Relaxed structures: R-3m SrCN2(01-12) on P4mm BaTiO3(110)

1 cell of SrCN2(01-12) on 1 of BaTiO3(110), with [2-1-10] along [001]; the film is strained by +2.2% and +1.6% in the plane and +0.8% along its normal. The learned potential PET-MAD placed the film on the substrate, for up to three pairs of terminations. DFT then relaxed up to 6 Å on each side of the interface, with the rest of the substrate held and the rest of the film rigid, and the same atoms of each slab alone.

The interface (7 Ba, 6 C, 12 N, 21 O, 6 Sr and 7 Ti atoms), relaxed in r2SCAN+rVV10:
59
Lattice="4.0379 0 0 0 5.6231 0 0 0 50.4" pbc="T T F"
O 1.973 1.396 7.009
Ba 4.036 5.618 8.03
O 3.964 2.929 8.192
Ti 2.059 2.592 8.273
O 1.956 4.353 9.516
O 1.985 1.456 9.68
Ba 0.016 2.79 11.029
Ti 2.103 5.542 10.986
O 3.947 5.612 10.984
O 1.974 1.406 12.412
O 1.974 4.217 12.412
Ba 0.013 0 13.817
Ti 2.087 2.812 13.817
O 3.953 2.812 13.817
O 1.974 1.406 15.223
O 1.974 4.217 15.223
Ti 2.087 0 16.629
O 3.953 0 16.629
Ba 0.013 2.812 16.629
O 1.974 1.406 18.035
O 1.974 4.217 18.035
Ba 0.013 0 19.441
Ti 2.087 2.812 19.441
O 3.953 2.812 19.441
O 1.968 1.44 20.834
O 1.974 4.242 20.857
Ba 0.008 2.809 22.245
O 3.946 0.022 22.265
Ti 2.095 5.588 22.255
O 1.972 1.456 23.635
O 1.959 4.313 23.677
Ti 2.059 2.703 25.042
O 3.953 2.848 25.08
Ba 0.023 5.577 25.105
O 1.925 1.518 26.382
N 1.913 4.16 26.75
C 2.544 4.828 27.577
Sr 0.001 2.403 27.696
N 3.268 5.441 28.344
N 0.86 2.171 30.19
Sr 2.877 0.428 30.768
C 0.88 3.27 30.755
N 0.891 4.368 31.314
N 2.898 0.709 33.334
C 2.899 1.798 33.902
Sr 0.879 4.611 33.901
N 2.9 2.888 34.47
N 0.879 4.897 36.476
C 0.88 0.364 37.044
Sr 2.898 3.176 37.043
N 0.881 1.453 37.612
N 2.895 3.367 39.68
C 2.894 4.521 40.104
Sr 0.876 1.719 40.197
N 2.895 0.05 40.53
N 0.875 1.642 42.876
C 0.873 2.852 43.146
Sr 2.893 5.606 43.091
N 0.873 4.052 43.369

The strained slab of R-3m SrCN2(01-12) alone (6 C, 12 N and 6 Sr atoms), relaxed in r2SCAN+rVV10:
24
Lattice="4.0379 0 0 0 5.6231 0 0 0 28.8" pbc="T T F"
N 2.876 3.746 6.542
Sr 0.857 2.193 6.804
C 2.876 4.949 6.764
N 2.876 0.539 7.017
N 0.858 2.097 9.36
Sr 2.877 0.431 9.693
C 0.858 3.251 9.787
N 0.858 4.41 10.204
N 2.879 0.71 12.261
C 2.88 1.8 12.829
Sr 0.86 4.612 12.828
N 2.882 2.889 13.397
N 0.86 4.899 15.403
C 0.861 0.365 15.971
Sr 2.879 3.178 15.97
N 0.863 1.455 16.539
N 2.876 3.368 18.607
C 2.876 4.523 19.032
Sr 0.858 1.72 19.124
N 2.877 0.052 19.457
N 0.856 1.643 21.803
Sr 2.874 5.608 22.018
C 0.855 2.854 22.073
N 0.854 4.053 22.296
